Relaxed surfaces of SbTiVO6 (P42nm)

Miller indices refer to the conventional cell with roughly a = 4.6 Å, c = 9.1 Å. A slab's termination, or an adsorbate's site, needn't be the most stable one. Unless it was free, the lattice is the bulk crystal's, which may come from another functional.

A (110) slab with O2H added as an adsorbate (1 H, 74 O, 12 Sb, 12 Ti and 12 V atoms, net moment 1 μB), relaxed in r2SCAN+U with the first 36 atoms held:
111
Lattice="6.5359 0 0 0 18.2895 0 0 0 23.825" pbc="T T F"
O 6.51 1.515 6.166
O 0.023 4.594 6.239
O 6.513 7.581 6.219
O 6.509 10.659 6.165
O 0.023 13.738 6.238
O 6.512 16.726 6.219
Ti 6.482 3.019 7.241
Sb 3.287 4.614 7.198
V 0.005 6.098 7.207
Ti 6.482 12.164 7.24
Sb 3.287 13.758 7.196
V 0.004 15.243 7.208
O 4.47 0.035 7.261
O 2.012 2.699 7.263
O 1.977 6.317 7.31
O 4.539 6.252 7.292
O 4.47 9.18 7.261
O 2.011 11.844 7.262
O 4.539 15.397 7.292
O 1.977 15.462 7.31
Sb 6.524 0.01 7.399
O 4.572 2.907 7.383
O 2.012 9.112 7.354
Sb 6.524 9.155 7.398
O 4.571 12.051 7.382
O 2.012 18.257 7.354
V 3.262 1.542 7.571
Ti 3.247 7.636 7.584
V 3.262 10.687 7.57
Ti 3.246 16.78 7.584
O 6.53 1.505 8.713
O 0.05 4.59 8.672
O 6.482 7.664 8.722
O 6.53 10.649 8.712
O 0.05 13.736 8.671
O 6.482 16.808 8.722
O 3.255 4.536 9.268
O 3.261 13.717 9.287
O 3.29 1.528 9.418
O 3.289 7.64 9.413
O 3.292 10.689 9.412
O 3.293 16.809 9.412
O 1.27 0.017 10.615
O 5.251 0.03 10.637
O 1.304 3.042 10.616
O 5.264 3.068 10.618
Ti 3.287 3.213 10.633
Sb 0.03 4.596 10.647
O 1.334 12.204 10.625
O 5.235 12.238 10.649
Ti 3.285 12.395 10.643
O 1.296 15.28 10.644
Sb 3.254 0.001 10.726
V 0 1.528 10.662
V 3.273 6.043 10.657
O 1.307 6.128 10.652
O 5.246 6.092 10.657
Ti 6.516 7.672 10.658
O 1.304 9.093 10.655
O 5.216 9.113 10.667
Sb 3.257 9.18 10.666
V 0 10.672 10.653
Sb 0.036 13.715 10.651
V 3.276 15.25 10.722
O 5.262 15.239 10.655
Ti 6.516 16.763 10.658
O 3.289 1.61 11.862
O 3.286 7.635 11.902
O 3.283 10.697 11.904
O 3.258 4.52 12.011
O 3.225 13.658 12.023
O 3.277 16.792 11.957
O 0.002 1.522 12.466
O 0.061 4.593 12.632
O 6.499 7.657 12.602
O 0.014 10.645 12.608
O 0.085 13.672 12.631
O 6.521 16.81 12.558
O 1.984 0.048 13.746
V 3.271 1.551 13.696
Ti 3.259 7.627 13.732
V 3.269 10.691 13.758
O 4.589 15.327 13.786
Sb 0.007 0.001 13.876
O 4.522 0.121 13.863
O 4.595 2.927 13.888
Sb 0 9.153 13.923
O 4.596 12.035 13.926
O 2.015 2.747 14.001
O 4.556 6.245 14.001
O 1.989 6.3 13.997
O 2.02 9.095 13.974
O 1.967 15.455 14.019
Ti 6.508 3.078 14.058
Sb 3.304 4.592 14.137
V 0.016 6.121 14.101
O 4.489 9.16 14.056
O 2.02 11.825 14.076
Ti 6.483 12.14 14.051
Sb 3.314 13.809 14.079
V 6.53 15.193 14.067
Ti 3.239 16.83 14.128
O 6.526 1.528 15.063
O 0.029 4.592 15.079
O 6.526 7.567 15.107
O 0.014 13.774 15.068
O 6.406 16.774 15.087
O 6.519 10.651 15.154
O 2.978 17.495 15.874
H 4.819 16.802 16.021
O 3.904 16.413 16.07

A (110) slab with O2H added as an adsorbate (1 H, 74 O, 12 Sb, 12 Ti and 12 V atoms, net moment 1 μB), relaxed in r2SCAN+U with the first 36 atoms held:
111
Lattice="6.5359 0 0 0 18.2895 0 0 0 23.825" pbc="T T F"
O 6.51 1.515 6.166
O 0.023 4.594 6.239
O 6.513 7.581 6.219
O 6.509 10.659 6.165
O 0.023 13.738 6.238
O 6.512 16.726 6.219
Ti 6.482 3.019 7.241
Sb 3.287 4.614 7.198
V 0.005 6.098 7.207
Ti 6.482 12.164 7.24
Sb 3.287 13.758 7.196
V 0.004 15.243 7.208
O 4.47 0.035 7.261
O 2.012 2.699 7.263
O 1.977 6.317 7.31
O 4.539 6.252 7.292
O 4.47 9.18 7.261
O 2.011 11.844 7.262
O 4.539 15.397 7.292
O 1.977 15.462 7.31
Sb 6.524 0.01 7.399
O 4.572 2.907 7.383
O 2.012 9.112 7.354
Sb 6.524 9.155 7.398
O 4.571 12.051 7.382
O 2.012 18.257 7.354
V 3.262 1.542 7.571
Ti 3.247 7.636 7.584
V 3.262 10.687 7.57
Ti 3.246 16.78 7.584
O 6.53 1.505 8.713
O 0.05 4.59 8.672
O 6.482 7.664 8.722
O 6.53 10.649 8.712
O 0.05 13.736 8.671
O 6.482 16.808 8.722
O 3.261 4.56 9.287
O 3.254 13.677 9.273
O 3.287 1.549 9.416
O 3.296 7.681 9.411
O 3.295 10.673 9.415
O 3.284 16.783 9.411
O 1.302 6.128 10.617
O 5.257 6.098 10.639
Ti 6.533 7.616 10.639
O 1.28 9.161 10.621
O 5.263 9.174 10.64
V 0.007 10.681 10.644
O 1.297 12.192 10.602
O 5.265 12.208 10.617
Sb 0.023 13.739 10.645
V 3.267 15.179 10.649
Sb 3.254 0.032 10.662
V 6.534 1.527 10.662
O 1.335 3.07 10.653
O 5.234 3.097 10.662
Ti 3.285 3.25 10.668
Sb 0.03 4.576 10.659
V 3.277 6.087 10.681
Sb 3.271 9.169 10.739
Ti 3.282 12.339 10.662
O 5.241 15.234 10.659
O 1.299 15.269 10.661
Ti 6.51 16.816 10.659
O 1.301 18.235 10.661
O 5.213 18.257 10.662
O 3.283 1.549 11.903
O 3.266 7.61 11.918
O 3.268 10.771 11.877
O 3.283 16.774 11.898
O 3.251 4.536 12.044
O 3.246 13.656 12.022
O 0.009 7.612 12.533
O 0.027 10.691 12.454
O 6.535 1.499 12.605
O 0.067 4.588 12.646
O 0.041 13.72 12.636
O 6.48 16.798 12.606
O 4.55 9.201 13.556
O 1.975 9.154 13.713
Ti 3.245 16.767 13.728
V 3.267 1.544 13.756
Sb 6.533 9.137 13.794
V 3.24 10.65 13.801
Sb 6.525 0.016 13.92
O 4.581 2.884 13.942
O 4.568 12.067 13.93
O 4.56 6.226 13.999
O 1.997 6.307 14.045
Ti 3.294 7.683 13.958
O 1.977 11.842 14.023
O 4.533 15.37 14.014
O 1.967 15.45 13.989
O 2.01 18.237 13.97
O 4.477 0.01 14.056
O 2.01 2.683 14.056
Ti 6.481 3.02 14.09
Sb 3.284 4.64 14.119
V 0.027 6.093 14.095
Ti 6.471 12.215 14.05
Sb 3.273 13.729 14.131
V 6.534 15.267 14.106
O 6.497 7.614 15.026
O 6.422 10.608 15.048
O 0.032 4.59 15.079
O 0.021 13.722 15.077
O 6.507 16.709 15.104
O 6.514 1.503 15.164
O 3.485 8.433 15.743
O 3.552 9.877 15.769
H 4.496 10.025 15.987

A (110) slab (72 O, 12 Sb, 12 Ti and 12 V atoms), relaxed in r2SCAN+U with the first 36 atoms held:
108
Lattice="6.5359 0 0 0 18.2895 0 0 0 23.825" pbc="T T F"
O 6.51 1.515 6.166
O 0.023 4.594 6.239
O 6.513 7.581 6.219
O 6.509 10.659 6.165
O 0.023 13.738 6.238
O 6.512 16.726 6.219
Ti 6.482 3.019 7.241
Sb 3.287 4.614 7.198
V 0.005 6.098 7.207
Ti 6.482 12.164 7.24
Sb 3.287 13.758 7.196
V 0.004 15.243 7.208
O 4.47 0.035 7.261
O 2.012 2.699 7.263
O 1.977 6.317 7.31
O 4.539 6.252 7.292
O 4.47 9.18 7.261
O 2.011 11.844 7.262
O 4.539 15.397 7.292
O 1.977 15.462 7.31
Sb 6.524 0.01 7.399
O 4.572 2.907 7.383
O 2.012 9.112 7.354
Sb 6.524 9.155 7.398
O 4.571 12.051 7.382
O 2.012 18.257 7.354
V 3.262 1.542 7.571
Ti 3.247 7.636 7.584
V 3.262 10.687 7.57
Ti 3.246 16.78 7.584
O 6.53 1.505 8.713
O 0.05 4.59 8.672
O 6.482 7.664 8.722
O 6.53 10.649 8.712
O 0.05 13.736 8.671
O 6.482 16.808 8.722
O 3.257 4.547 9.28
O 3.257 13.691 9.28
O 3.287 1.554 9.419
O 3.286 7.64 9.413
O 3.287 10.7 9.418
O 3.286 16.785 9.413
Sb 3.256 0.031 10.662
V 6.535 1.528 10.662
O 1.336 3.077 10.661
O 5.233 3.103 10.664
Ti 3.286 3.234 10.662
Sb 0.029 4.586 10.663
V 3.271 6.047 10.662
O 1.303 6.135 10.661
O 5.247 6.099 10.664
Ti 6.513 7.66 10.662
O 1.305 9.1 10.659
O 5.212 9.119 10.664
Sb 3.255 9.176 10.662
V 6.535 10.672 10.662
O 1.335 12.222 10.662
O 5.233 12.246 10.662
Ti 3.286 12.378 10.662
Sb 0.028 13.73 10.662
V 3.271 15.191 10.661
O 5.246 15.244 10.662
O 1.303 15.279 10.661
Ti 6.513 16.805 10.662
O 1.305 18.244 10.66
O 5.212 18.264 10.665
O 3.285 1.555 11.906
O 3.284 7.64 11.91
O 3.285 10.699 11.906
O 3.284 16.784 11.911
O 3.256 4.547 12.044
O 3.258 13.692 12.044
O -0.001 1.505 12.612
O 6.488 7.664 12.603
O 6.534 10.648 12.613
O 6.485 16.808 12.601
O 0.054 4.59 12.653
O 0.048 13.736 12.652
Ti 3.249 7.636 13.74
Ti 3.247 16.78 13.74
V 3.264 1.542 13.753
V 3.261 10.686 13.754
Sb 6.526 0.01 13.925
O 4.575 2.907 13.937
Sb 6.525 9.154 13.927
O 4.572 12.048 13.936
O 1.981 6.317 14.018
O 4.543 6.253 14.027
O 2.015 9.112 13.971
O 4.54 15.399 14.03
O 1.978 15.46 14.015
O 2.013 18.257 13.971
O 4.472 0.036 14.061
O 2.015 2.7 14.065
Ti 6.484 3.018 14.083
Sb 3.292 4.614 14.126
V 0.008 6.097 14.117
O 4.472 9.177 14.063
O 2.012 11.844 14.064
Ti 6.482 12.162 14.082
Sb 3.288 13.758 14.126
V 0.005 15.242 14.117
O 0.023 4.593 15.086
O 6.516 7.58 15.107
O 0.02 13.738 15.086
O 6.513 16.726 15.105
O 6.511 1.514 15.158
O 6.508 10.659 15.159

A (110) slab with OH added as an adsorbate (1 H, 73 O, 12 Sb, 12 Ti and 12 V atoms, net moment 1 μB), relaxed in r2SCAN+U with the first 36 atoms held:
110
Lattice="6.5359 0 0 0 18.2895 0 0 0 23.825" pbc="T T F"
O 6.51 1.515 6.166
O 0.023 4.594 6.239
O 6.513 7.581 6.219
O 6.509 10.659 6.165
O 0.023 13.738 6.238
O 6.512 16.726 6.219
Ti 6.482 3.019 7.241
Sb 3.287 4.614 7.198
V 0.005 6.098 7.207
Ti 6.482 12.164 7.24
Sb 3.287 13.758 7.196
V 0.004 15.243 7.208
O 4.47 0.035 7.261
O 2.012 2.699 7.263
O 1.977 6.317 7.31
O 4.539 6.252 7.292
O 4.47 9.18 7.261
O 2.011 11.844 7.262
O 4.539 15.397 7.292
O 1.977 15.462 7.31
Sb 6.524 0.01 7.399
O 4.572 2.907 7.383
O 2.012 9.112 7.354
Sb 6.524 9.155 7.398
O 4.571 12.051 7.382
O 2.012 18.257 7.354
V 3.262 1.542 7.571
Ti 3.247 7.636 7.584
V 3.262 10.687 7.57
Ti 3.246 16.78 7.584
O 6.53 1.505 8.713
O 0.05 4.59 8.672
O 6.482 7.664 8.722
O 6.53 10.649 8.712
O 0.05 13.736 8.671
O 6.482 16.808 8.722
O 3.257 4.545 9.275
O 3.246 13.674 9.288
O 3.286 1.554 9.42
O 3.285 7.668 9.415
O 3.279 10.696 9.422
O 3.277 16.789 9.41
V 3.276 6.054 10.638
V 3.267 15.175 10.631
O 5.24 15.252 10.648
Sb 3.253 0.031 10.658
V 6.533 1.528 10.658
O 1.336 3.075 10.66
O 5.232 3.099 10.662
Ti 3.286 3.237 10.661
Sb 0.03 4.586 10.66
O 1.306 6.129 10.653
O 5.249 6.095 10.654
Ti 6.52 7.664 10.651
O 1.304 9.099 10.674
O 5.223 9.117 10.662
Sb 3.262 9.202 10.71
V 6.533 10.673 10.655
O 1.317 12.233 10.683
O 5.225 12.245 10.658
Ti 3.277 12.319 10.712
Sb 0.009 13.73 10.651
O 1.291 15.271 10.676
Ti 6.511 16.8 10.653
O 1.301 18.242 10.665
O 5.21 18.259 10.669
O 3.282 1.551 11.909
O 3.299 7.613 11.895
O 3.278 16.778 11.907
O 3.26 4.547 12.039
O 3.278 10.705 11.954
O 3.288 13.701 12.039
O 6.53 1.503 12.611
O 6.49 7.637 12.593
O 6.492 10.663 12.604
O 6.486 16.801 12.609
O 0.053 4.577 12.654
O 6.507 13.742 12.652
Ti 3.261 7.645 13.715
Ti 3.245 16.801 13.726
V 3.261 1.553 13.754
O 2.015 9.118 13.843
O 1.996 11.983 13.848
Sb 6.521 0.009 13.919
Sb 6.526 9.147 13.886
O 4.571 2.897 13.95
O 1.987 6.317 14.014
O 4.548 6.252 14.031
O 4.494 9.156 13.989
O 4.541 11.882 14.045
Ti 0.034 12.165 14.044
O 1.977 15.412 14.006
O 4.53 15.437 14.044
O 2.008 18.25 13.979
O 4.469 0.022 14.057
O 2.007 2.699 14.061
Ti 6.48 3.02 14.078
Sb 3.285 4.633 14.115
V 0.013 6.098 14.116
V 3.261 10.709 14.062
Sb 3.252 13.796 14.075
V 6.513 15.244 14.112
O 0.028 4.598 15.084
O 6.53 7.597 15.094
O 0.108 10.655 15.143
O 0.008 13.71 15.07
O 6.53 16.71 15.102
O 6.507 1.507 15.155
O 2.952 10.589 15.795
H 1.995 10.528 15.991

A (110) slab with OH added as an adsorbate (1 H, 73 O, 12 Sb, 12 Ti and 12 V atoms, net moment 1 μB), relaxed in r2SCAN+U with the first 36 atoms held:
110
Lattice="6.5359 0 0 0 18.2895 0 0 0 23.825" pbc="T T F"
O 6.51 1.515 6.166
O 0.023 4.594 6.239
O 6.513 7.581 6.219
O 6.509 10.659 6.165
O 0.023 13.738 6.238
O 6.512 16.726 6.219
Ti 6.482 3.019 7.241
Sb 3.287 4.614 7.198
V 0.005 6.098 7.207
Ti 6.482 12.164 7.24
Sb 3.287 13.758 7.196
V 0.004 15.243 7.208
O 4.47 0.035 7.261
O 2.012 2.699 7.263
O 1.977 6.317 7.31
O 4.539 6.252 7.292
O 4.47 9.18 7.261
O 2.011 11.844 7.262
O 4.539 15.397 7.292
O 1.977 15.462 7.31
Sb 6.524 0.01 7.399
O 4.572 2.907 7.383
O 2.012 9.112 7.354
Sb 6.524 9.155 7.398
O 4.571 12.051 7.382
O 2.012 18.257 7.354
V 3.262 1.542 7.571
Ti 3.247 7.636 7.584
V 3.262 10.687 7.57
Ti 3.246 16.78 7.584
O 6.53 1.505 8.713
O 0.05 4.59 8.672
O 6.482 7.664 8.722
O 6.53 10.649 8.712
O 0.05 13.736 8.671
O 6.482 16.808 8.722
O 3.257 4.526 9.277
O 3.247 13.684 9.294
O 3.289 1.564 9.41
O 3.287 7.664 9.411
O 3.283 10.692 9.413
O 3.281 16.802 9.403
O 1.282 0.013 10.616
O 5.237 0.031 10.618
O 1.302 3.036 10.635
O 5.268 3.064 10.638
Sb 0.033 4.605 10.649
O 1.313 6.126 10.644
V 3.277 6.054 10.636
O 5.247 6.089 10.65
V 6.533 10.678 10.649
Sb 0.009 13.721 10.649
V 3.268 15.178 10.638
O 5.245 15.262 10.631
Sb 3.256 0.037 10.651
V 6.535 1.539 10.676
Ti 3.289 3.231 10.663
Ti 6.519 7.687 10.653
O 1.302 9.094 10.663
O 5.223 9.113 10.661
Sb 3.26 9.213 10.698
O 1.316 12.229 10.67
O 5.227 12.239 10.651
O 1.287 15.284 10.659
Ti 6.514 16.763 10.659
Ti 3.276 12.353 10.762
O 3.288 1.569 11.877
O 3.301 7.616 11.88
O 3.282 16.794 11.872
O 3.258 4.521 12.02
O 3.265 10.696 11.956
O 3.29 13.714 12.039
O 6.531 1.476 12.48
O 0.066 4.592 12.634
O 6.501 7.638 12.595
O 6.502 10.655 12.58
O 6.506 13.763 12.626
O 6.482 16.851 12.568
V 3.262 1.537 13.725
Ti 3.271 7.629 13.7
Ti 3.234 16.74 13.723
O 1.954 12.111 13.803
O 2.003 -0.001 13.922
O 4.592 2.91 13.879
O 2.017 9.077 13.856
Sb 0.002 9.171 13.883
O 4.565 12.037 13.935
Sb 6.524 18.287 13.939
O 4.472 0.063 14.013
O 2.01 2.719 14.009
O 4.564 6.231 13.996
O 2.003 6.289 13.989
O 4.52 9.128 13.997
V 3.269 10.661 14.048
Ti 0.027 12.201 13.991
O 1.951 15.459 13.969
O 4.551 15.479 14.005
Ti 6.498 3.09 14.068
Sb 3.31 4.605 14.147
V 0.025 6.139 14.096
V 6.511 15.237 14.113
Sb 3.265 13.672 14.198
O 6.515 1.542 15.09
O 0.028 4.591 15.082
O 0.011 7.578 15.089
O 0.113 10.671 15.121
O 6.528 13.77 15.068
O 6.528 16.754 15.116
O 2.914 10.686 15.766
H 1.95 10.674 15.948

A (110) slab with OH added as an adsorbate (1 H, 73 O, 12 Sb, 12 Ti and 12 V atoms, net moment 1 μB), relaxed in r2SCAN+U with the first 36 atoms held:
110
Lattice="6.5359 0 0 0 18.2895 0 0 0 23.825" pbc="T T F"
O 6.51 1.515 6.166
O 0.023 4.594 6.239
O 6.513 7.581 6.219
O 6.509 10.659 6.165
O 0.023 13.738 6.238
O 6.512 16.726 6.219
Ti 6.482 3.019 7.241
Sb 3.287 4.614 7.198
V 0.005 6.098 7.207
Ti 6.482 12.164 7.24
Sb 3.287 13.758 7.196
V 0.004 15.243 7.208
O 4.47 0.035 7.261
O 2.012 2.699 7.263
O 1.977 6.317 7.31
O 4.539 6.252 7.292
O 4.47 9.18 7.261
O 2.011 11.844 7.262
O 4.539 15.397 7.292
O 1.977 15.462 7.31
Sb 6.524 0.01 7.399
O 4.572 2.907 7.383
O 2.012 9.112 7.354
Sb 6.524 9.155 7.398
O 4.571 12.051 7.382
O 2.012 18.257 7.354
V 3.262 1.542 7.571
Ti 3.247 7.636 7.584
V 3.262 10.687 7.57
Ti 3.246 16.78 7.584
O 6.53 1.505 8.713
O 0.05 4.59 8.672
O 6.482 7.664 8.722
O 6.53 10.649 8.712
O 0.05 13.736 8.671
O 6.482 16.808 8.722
O 3.259 4.539 9.275
O 3.248 13.676 9.3
O 3.286 1.556 9.426
O 3.286 7.662 9.414
O 3.282 10.697 9.416
O 3.279 16.789 9.408
V 0 1.53 10.65
Sb 0.033 4.599 10.65
V 3.277 6.049 10.637
Ti 6.517 7.677 10.637
V 6.533 10.676 10.649
O 5.244 15.254 10.646
Sb 3.255 0.02 10.669
O 1.332 3.086 10.674
O 5.242 3.11 10.676
Ti 3.289 3.225 10.653
O 1.311 6.132 10.651
O 5.249 6.096 10.654
O 1.302 9.087 10.67
O 5.221 9.108 10.665
Sb 3.259 9.215 10.689
O 1.315 12.225 10.677
O 5.226 12.236 10.66
Sb 0.009 13.726 10.653
V 3.267 15.175 10.653
O 1.287 15.274 10.671
Ti 6.512 16.789 10.662
O 1.301 18.257 10.667
O 5.214 18.274 10.67
Ti 3.274 12.359 10.756
O 3.292 1.556 11.914
O 3.303 7.621 11.885
O 3.278 16.776 11.904
O 3.26 4.533 12.038
O 3.263 10.678 11.969
O 3.286 13.706 12.055
O 0.006 1.519 12.639
O 6.497 7.616 12.605
O 6.505 10.638 12.584
O 6.509 13.74 12.642
O 6.483 16.817 12.601
O 0.059 4.624 12.663
Ti 3.283 7.638 13.686
Ti 3.233 16.725 13.746
V 3.261 1.507 13.754
O 1.955 12.084 13.826
O 4.598 2.923 13.936
O 1.951 6.276 13.942
O 2.013 9.045 13.876
Sb 0.002 9.148 13.872
O 4.563 12.019 13.94
Sb 6.526 18.269 13.946
Ti 6.497 2.951 14.035
O 4.595 6.219 13.964
O 4.522 9.087 14.01
V 3.268 10.661 14.042
Ti 0.021 12.187 13.998
O 1.952 15.443 13.997
O 4.546 15.464 14.036
O 2.008 18.284 13.974
O 4.47 0.062 14.064
O 2.031 2.723 14.087
Sb 3.311 4.577 14.103
V 0.049 6.076 14.102
V 6.51 15.228 14.126
Sb 3.26 13.669 14.202
O 0.046 4.695 15.087
O 0.011 7.504 15.086
O 0.095 10.63 15.121
O 6.53 13.748 15.079
O 6.528 16.742 15.138
O 6.512 1.531 15.159
O 2.949 10.646 15.771
H 1.999 10.622 15.997

A (110) slab with OH added as an adsorbate (1 H, 73 O, 12 Sb, 12 Ti and 12 V atoms, net moment 1 μB), relaxed in r2SCAN+U with the first 36 atoms held:
110
Lattice="6.5359 0 0 0 18.2895 0 0 0 23.825" pbc="T T F"
O 6.51 1.515 6.166
O 0.023 4.594 6.239
O 6.513 7.581 6.219
O 6.509 10.659 6.165
O 0.023 13.738 6.238
O 6.512 16.726 6.219
Ti 6.482 3.019 7.241
Sb 3.287 4.614 7.198
V 0.005 6.098 7.207
Ti 6.482 12.164 7.24
Sb 3.287 13.758 7.196
V 0.004 15.243 7.208
O 4.47 0.035 7.261
O 2.012 2.699 7.263
O 1.977 6.317 7.31
O 4.539 6.252 7.292
O 4.47 9.18 7.261
O 2.011 11.844 7.262
O 4.539 15.397 7.292
O 1.977 15.462 7.31
Sb 6.524 0.01 7.399
O 4.572 2.907 7.383
O 2.012 9.112 7.354
Sb 6.524 9.155 7.398
O 4.571 12.051 7.382
O 2.012 18.257 7.354
V 3.262 1.542 7.571
Ti 3.247 7.636 7.584
V 3.262 10.687 7.57
Ti 3.246 16.78 7.584
O 6.53 1.505 8.713
O 0.05 4.59 8.672
O 6.482 7.664 8.722
O 6.53 10.649 8.712
O 0.05 13.736 8.671
O 6.482 16.808 8.722
O 3.253 4.557 9.267
O 3.252 13.674 9.298
O 3.288 1.557 9.431
O 3.281 7.664 9.418
O 3.283 10.697 9.417
O 3.285 16.77 9.405
Sb 3.264 -0.001 10.642
Ti 3.281 3.254 10.61
V 3.273 6.066 10.646
V 0.001 1.524 10.662
O 1.337 3.082 10.662
O 5.222 3.096 10.658
Sb 0.02 4.591 10.659
O 1.305 6.123 10.665
O 5.242 6.098 10.652
Ti 6.517 7.679 10.652
O 1.302 9.091 10.67
O 5.219 9.11 10.667
Sb 3.258 9.217 10.699
V 6.533 10.676 10.653
O 1.318 12.228 10.675
O 5.227 12.238 10.661
Sb 0.01 13.725 10.652
V 3.271 15.17 10.661
O 1.292 15.275 10.665
O 5.249 15.262 10.653
Ti 6.526 16.782 10.668
O 1.317 18.262 10.652
O 5.213 18.273 10.669
Ti 3.275 12.357 10.753
O 3.269 1.548 11.921
O 3.296 7.624 11.9
O 3.272 16.787 11.905
O 3.274 4.54 12.028
O 3.264 10.691 11.967
O 3.291 13.716 12.051
O 0.004 1.516 12.618
O 6.496 7.632 12.602
O 6.507 10.649 12.586
O 6.518 13.758 12.636
O 6.532 16.847 12.601
O 0.011 4.579 12.655
V 3.269 1.536 13.676
Ti 3.268 7.658 13.711
O 1.96 12.111 13.818
Ti 3.269 16.739 13.75
Sb 0 0.026 13.947
O 2.011 9.071 13.875
Sb 6.534 9.162 13.887
O 4.57 12.038 13.937
O 2.067 0.068 14.024
O 4.471 0.07 14.029
O 2.019 2.718 13.993
O 4.52 2.727 13.991
O 4.544 6.242 14.036
O 2.001 6.254 14.01
O 4.517 9.119 14.004
V 3.271 10.672 14.043
Ti 0.029 12.205 13.992
O 1.972 15.473 14.013
O 4.57 15.487 14.026
Ti 0.002 3.015 14.095
Sb 3.268 4.649 14.087
V 6.535 6.107 14.107
V 0.001 15.256 14.129
Sb 3.27 13.675 14.201
O 0.012 4.562 15.082
O 0.015 7.562 15.086
O 0.105 10.663 15.118
O 0.009 13.78 15.072
O 0.01 16.782 15.13
O 0.002 1.544 15.181
O 2.938 10.684 15.77
H 1.983 10.663 15.98

A (110) slab with OH added as an adsorbate (1 H, 73 O, 12 Sb, 12 Ti and 12 V atoms, net moment 1 μB), relaxed in r2SCAN+U with the first 36 atoms held:
110
Lattice="6.5359 0 0 0 18.2895 0 0 0 23.825" pbc="T T F"
O 6.51 1.515 6.166
O 0.023 4.594 6.239
O 6.513 7.581 6.219
O 6.509 10.659 6.165
O 0.023 13.738 6.238
O 6.512 16.726 6.219
Ti 6.482 3.019 7.241
Sb 3.287 4.614 7.198
V 0.005 6.098 7.207
Ti 6.482 12.164 7.24
Sb 3.287 13.758 7.196
V 0.004 15.243 7.208
O 4.47 0.035 7.261
O 2.012 2.699 7.263
O 1.977 6.317 7.31
O 4.539 6.252 7.292
O 4.47 9.18 7.261
O 2.011 11.844 7.262
O 4.539 15.397 7.292
O 1.977 15.462 7.31
Sb 6.524 0.01 7.399
O 4.572 2.907 7.383
O 2.012 9.112 7.354
Sb 6.524 9.155 7.398
O 4.571 12.051 7.382
O 2.012 18.257 7.354
V 3.262 1.542 7.571
Ti 3.247 7.636 7.584
V 3.262 10.687 7.57
Ti 3.246 16.78 7.584
O 6.53 1.505 8.713
O 0.05 4.59 8.672
O 6.482 7.664 8.722
O 6.53 10.649 8.712
O 0.05 13.736 8.671
O 6.482 16.808 8.722
O 3.26 4.551 9.274
O 3.247 13.654 9.294
O 3.288 1.551 9.418
O 3.289 7.679 9.41
O 3.287 10.706 9.404
O 3.279 16.792 9.405
O 1.307 6.145 10.64
V 3.278 6.06 10.632
O 5.253 6.107 10.647
Ti 6.521 7.651 10.648
O 1.282 9.151 10.62
O 5.244 9.168 10.62
O 5.267 12.203 10.637
Sb 0.009 13.758 10.642
V 3.267 15.179 10.642
O 5.238 15.257 10.628
Sb 3.254 0.028 10.666
V 6.535 1.533 10.658
O 1.339 3.081 10.653
O 5.236 3.107 10.658
Ti 3.289 3.233 10.663
Sb 0.034 4.587 10.657
Sb 3.26 9.224 10.683
V 6.53 10.708 10.662
O 1.276 12.194 10.65
O 1.294 15.276 10.655
Ti 6.511 16.819 10.659
O 1.301 18.251 10.656
O 5.213 18.269 10.661
Ti 3.272 12.359 10.757
O 3.285 1.558 11.902
O 3.301 7.638 11.866
O 3.264 10.712 11.931
O 3.278 16.775 11.892
O 3.26 4.55 12.028
O 3.288 13.696 12.015
O 6.519 10.61 12.461
O 0.004 1.518 12.607
O 0.066 4.597 12.641
O 6.503 7.666 12.566
O 6.508 13.783 12.622
O 6.485 16.817 12.598
Ti 3.275 7.638 13.695
Ti 3.237 16.727 13.729
V 3.263 1.524 13.753
O 2.021 9.112 13.832
O 1.952 12.121 13.768
Sb 6.526 0.024 13.92
O 4.582 2.912 13.923
Sb 0.007 9.15 13.89
O 4.525 9.158 13.943
O 4.574 12.056 13.881
O 4.472 0.033 14.048
O 1.997 6.327 13.984
O 4.563 6.254 13.999
V 3.273 10.679 14.016
Ti 0.02 12.273 14.007
O 1.965 15.413 13.984
O 4.538 15.429 14.018
O 2.008 18.256 13.968
O 2.023 2.697 14.068
Ti 6.488 3.018 14.075
Sb 3.304 4.612 14.112
V 0.028 6.094 14.1
V 6.512 15.285 14.099
Sb 3.257 13.67 14.269
O 0.041 4.607 15.074
O 0.005 7.594 15.08
O 0.093 10.685 15.056
O 0.002 13.748 15.074
O 6.526 16.733 15.105
O 6.507 1.525 15.158
O 2.965 10.721 15.748
H 2.018 10.701 15.981
